Relaxed crystal structures

CsNiCrF6 (Imma), relaxed in r2SCAN+U:
{"group": "Imma", "cell": {"a": 7.276, "b": 7.278, "c": 10.33}, "sites": [["Cs", "4e", 0, 0.25, 0.6191], ["Ni", "4c", 0.25, 0.25, 0.25], ["Cr", "4a", 0, 0, 0], ["F", "4e", 0, 0.25, 0.3241], ["F", "4e", 0, 0.25, 0.9376], ["F", "16j", 0.1876, 0.0496, 0.1229]]}

CrClF2 (P42/mnm), relaxed in r2SCAN+U:
{"group": "P4_2/mnm", "cell": {"a": 4.799, "c": 9.877}, "sites": [["Cr", "4e", 0, 0, 0.1783], ["Cl", "4f", 0.2256, 0.2256, 0], ["F", "8j", 0.216, 0.216, 0.3079]]}

Cr2ClF5 (Pmn21), relaxed in r2SCAN+U:
{"group": "Pmn2_1", "cell": {"a": 9.289, "b": 4.745, "c": 4.77}, "sites": [["Cr", "4b", 0.1738, 0.7528, 0], ["Cl", "2a", 0, 0.9946, 0.2403], ["F", "2a", 0, 0.5859, 0.8356], ["F", "4b", 0.3166, 0.9588, 0.2145], ["F", "4b", 0.3097, 0.5305, 0.7851]]}

CrF3 (P42/mnm), relaxed in r2SCAN+U:
{"group": "P4_2/mnm", "cell": {"a": 4.673, "c": 8.613}, "sites": [["Cr", "4e", 0, 0, 0.1725], ["F", "4f", 0.1848, 0.1848, 0], ["F", "8j", 0.2103, 0.2103, 0.3249]]}

Mn2CrF6 (P42/mnm), relaxed in r2SCAN+U:
{"group": "P4_2/mnm", "cell": {"a": 4.977, "c": 9.681}, "sites": [["Mn", "4e", 0, 0, 0.3332], ["Cr", "2a", 0, 0, 0], ["F", "4f", 0.3145, 0.3145, 0], ["F", "8j", 0.31, 0.31, 0.3392]]}

LiMnCrF6 (P42nm), relaxed in r2SCAN+U:
{"group": "P4_2nm", "cell": {"a": 4.712, "c": 9.291}, "sites": [["Mn", "2a", 0, 0, 0], ["Cr", "2a", 0, 0, 0.3356], ["Li", "2a", 0, 0, 0.6697], ["F", "4c", 0.3129, 0.3129, 0.9928], ["F", "4c", 0.2882, 0.2882, 0.3321], ["F", "4c", 0.3057, 0.3057, 0.6828]]}

LiPdCrF6 (P42nm), relaxed in r2SCAN+U:
{"group": "P4_2nm", "cell": {"a": 4.749, "c": 9.339}, "sites": [["Pd", "2a", 0, 0, 0], ["Cr", "2a", 0, 0, 0.3366], ["Li", "2a", 0, 0, 0.6705], ["F", "4c", 0.3188, 0.3188, 0.995], ["F", "4c", 0.285, 0.285, 0.3267], ["F", "4c", 0.303, 0.303, 0.6875]]}

Mn2CrF6 (P21/c), relaxed in r2SCAN+U:
{"group": "P2_1/n", "cell": {"a": 4.781, "b": 4.843, "c": 10.136, "beta": 91.89}, "sites": [["Cr", "2a", 0, 0, 0], ["Mn", "4e", 0.0028, 1.0151, 0.3341], ["F", "4e", 0.305, 0.2901, 0.0022], ["F", "4e", 0.1816, 0.819, 0.1609], ["F", "4e", 0.8158, 0.2334, 0.1775]]}

FeCrCl2F4 (P42nm), relaxed in r2SCAN+U:
{"group": "P4_2nm", "cell": {"a": 4.842, "c": 9.982}, "sites": [["Cr", "2a", 0, 0, 0.178], ["Fe", "2a", 0, 0, 0.8205], ["Cl", "4c", 0.2247, 0.2247, 0.0018], ["F", "4c", 0.2146, 0.2146, 0.3039], ["F", "4c", 0.2201, 0.2201, 0.6939]]}
